Relaxed structures: Pnma LaYO3(001) on F-43m ErNiSb(110)

1 cell of LaYO3(001) on 2 of ErNiSb(110), with [100] along [001]; the film is strained by +4.2% and +2.9% in the plane and −3.0% along its normal. The learned potential PET-MAD placed the film on the substrate, for up to three pairs of terminations. DFT then relaxed up to 6 Å on each side of the interface, with the rest of the substrate held and the rest of the film rigid, and the same atoms of each slab alone.

The interface (20 Er, 14 La, 20 Ni, 42 O, 20 Sb and 14 Y atoms), relaxed in r2SCAN+rVV10:
130
Lattice="0 6.2516 0 -8.8411 0 0 0 0 56" pbc="T T F"
Sb -6.631 0.061 7.518
Sb -2.211 0.061 7.518
Er -6.634 3.178 7.574
Er -2.213 3.178 7.574
Ni -4.424 1.495 7.771
Ni -0.004 1.495 7.771
Er -4.42 0.001 9.845
Er 0 0.001 9.845
Sb -4.423 3.139 9.82
Sb -0.002 3.139 9.82
Ni -6.631 4.662 9.839
Ni -2.211 4.662 9.839
Sb -6.631 0 12.084
Sb -2.21 0 12.084
Ni -4.421 1.563 12.084
Ni 0 1.563 12.084
Er -6.631 3.126 12.084
Er -2.21 3.126 12.084
Er -4.421 0 14.294
Er 0 0 14.294
Sb -4.421 3.126 14.294
Sb 0 3.126 14.294
Ni -6.631 4.689 14.294
Ni -2.21 4.689 14.294
Sb -6.631 0 16.505
Sb -2.21 0 16.505
Ni -4.421 1.563 16.505
Ni 0 1.563 16.505
Er -6.631 3.126 16.505
Er -2.21 3.126 16.505
Er -4.421 0 18.715
Er 0 0 18.715
Sb -4.421 3.126 18.715
Sb 0 3.126 18.715
Ni -6.631 4.689 18.715
Ni -2.21 4.689 18.715
Sb -6.631 0 20.925
Sb -2.21 0 20.925
Ni -4.421 1.563 20.925
Ni 0 1.563 20.925
Er -6.631 3.126 20.925
Er -2.21 3.126 20.925
Sb -8.837 3.127 23.132
Sb -4.425 3.127 23.132
Ni -6.631 4.691 23.129
Ni -2.21 4.697 23.117
Er -8.835 6.248 23.146
Er -4.427 6.248 23.146
Sb -2.211 0.025 25.347
Ni -8.835 1.544 25.307
Ni -4.427 1.543 25.308
Er -2.21 3.115 25.322
Sb -6.63 0.043 25.396
Er -6.63 3.134 25.351
Ni -2.21 4.557 27.308
Ni -6.63 4.619 27.412
Sb -8.832 3.118 27.622
Sb -4.429 3.117 27.624
Er -4.357 6.2 27.628
Er -0.063 6.202 27.625
O -4.076 6.132 29.697
O -0.344 6.136 29.694
La -6.633 5.168 30.408
La -2.206 4.768 30.52
O -6.631 1.253 30.661
Y -8.825 1.847 30.726
Y -4.437 1.843 30.73
O -2.21 2.398 31.185
O -8.249 3.899 31.572
O -5.03 3.889 31.579
O -8.606 0.995 32.687
O -4.654 0.99 32.693
O -2.214 5.423 32.66
La -6.629 2.249 33.31
Y -8.837 5.105 33.455
Y -4.431 5.099 33.456
La -2.208 1.62 33.599
O -6.636 4.745 34.111
O -3.757 3.274 34.602
O -0.667 3.289 34.611
O -3.777 0.043 35.219
O -0.682 0.086 35.186
O -6.631 1.562 35.57
La -2.217 4.734 36.169
Y -4.421 1.937 36.311
Y -0.002 1.937 36.307
La -6.629 5.395 36.45
O -2.217 2.312 37.048
O -8.176 3.797 37.427
O -5.077 3.828 37.405
O -8.168 0.666 38.034
O -5.071 0.704 38.063
O -2.217 5.436 38.416
La -6.628 2.269 39.015
Y -4.423 5.064 39.154
Y -0.003 5.064 39.156
La -2.217 1.607 39.296
O -6.632 4.688 39.895
O -3.774 3.17 40.249
O -0.674 3.207 40.273
O -3.777 0.043 40.911
O -0.682 0.086 40.879
O -6.631 1.562 41.263
La -2.217 4.734 41.862
Y -4.421 1.937 42.004
Y -0.002 1.937 42
La -6.629 5.395 42.143
O -2.217 2.312 42.741
O -8.176 3.797 43.119
O -5.077 3.828 43.098
O -8.168 0.666 43.726
O -5.071 0.704 43.756
O -2.212 5.404 44.159
La -6.635 2.328 44.682
Y -4.409 5.091 44.868
Y -0.017 5.085 44.869
La -2.224 1.586 45.045
O -4.161 2.97 45.647
O -0.276 2.96 45.641
O -6.632 4.738 45.605
O -3.713 0.127 46.639
O -0.718 0.126 46.635
O -6.636 1.531 47.355
Y -4.427 2.205 47.584
Y -0.006 2.203 47.579
O -2.216 2.596 47.799
La -2.215 4.928 47.846
La -6.634 5.297 47.795
O -8.607 4.229 48.392
O -4.664 4.231 48.4

The strained slab of Pnma LaYO3(001) alone (14 La, 42 O and 14 Y atoms), relaxed in r2SCAN+rVV10:
70
Lattice="0 6.2516 0 -8.8411 0 0 0 0 32" pbc="T T F"
O -4.181 5.961 6.761
O -0.248 5.964 6.756
O -6.634 1.339 7.346
La -6.636 5.263 7.349
La -2.213 4.892 7.368
Y -4.425 1.732 7.595
Y -0.001 1.735 7.588
O -2.214 2.372 7.85
O -8.164 3.784 8.511
O -5.114 3.777 8.514
O -8.562 0.948 9.513
O -4.705 0.945 9.521
O -2.216 5.45 9.548
La -6.634 2.321 10.131
Y -4.43 5.074 10.294
Y -0.001 5.079 10.29
La -2.209 1.596 10.482
O -6.638 4.755 10.97
O -3.741 3.259 11.434
O -0.683 3.272 11.441
O -0.683 0.1 12.029
O -3.778 0.056 12.061
O -6.632 1.575 12.412
La -2.218 4.747 13.011
Y -0.003 1.95 13.15
Y -4.422 1.95 13.154
La -6.63 5.408 13.293
O -2.218 2.325 13.89
O -5.078 3.841 14.247
O -8.177 3.81 14.269
O -8.169 0.679 14.876
O -5.072 0.718 14.906
O -2.218 5.45 15.258
La -6.629 2.283 15.857
Y -4.424 5.078 15.997
Y -0.004 5.077 15.998
La -2.217 1.621 16.138
O -6.633 4.701 16.738
O -3.775 3.184 17.091
O -0.674 3.22 17.116
O -0.683 0.1 17.722
O -3.778 0.056 17.754
O -6.632 1.575 18.105
La -2.218 4.747 18.704
Y -4.422 1.95 18.846
Y -0.003 1.95 18.843
La -6.63 5.408 18.985
O -2.218 2.325 19.583
O -5.078 3.841 19.94
O -8.177 3.81 19.962
O -8.169 0.679 20.569
O -5.072 0.718 20.598
O -2.213 5.418 21.002
La -6.635 2.341 21.525
Y -4.41 5.104 21.71
Y -0.018 5.098 21.711
La -2.224 1.6 21.887
O -6.633 4.752 22.447
O -4.162 2.984 22.489
O -0.276 2.973 22.483
O -3.714 0.141 23.482
O -0.719 0.14 23.478
O -6.637 1.544 24.197
Y -4.428 2.219 24.426
Y -0.007 2.216 24.422
O -2.217 2.61 24.641
La -6.635 5.31 24.638
La -2.216 4.941 24.689
O -8.608 4.243 25.234
O -4.665 4.245 25.242
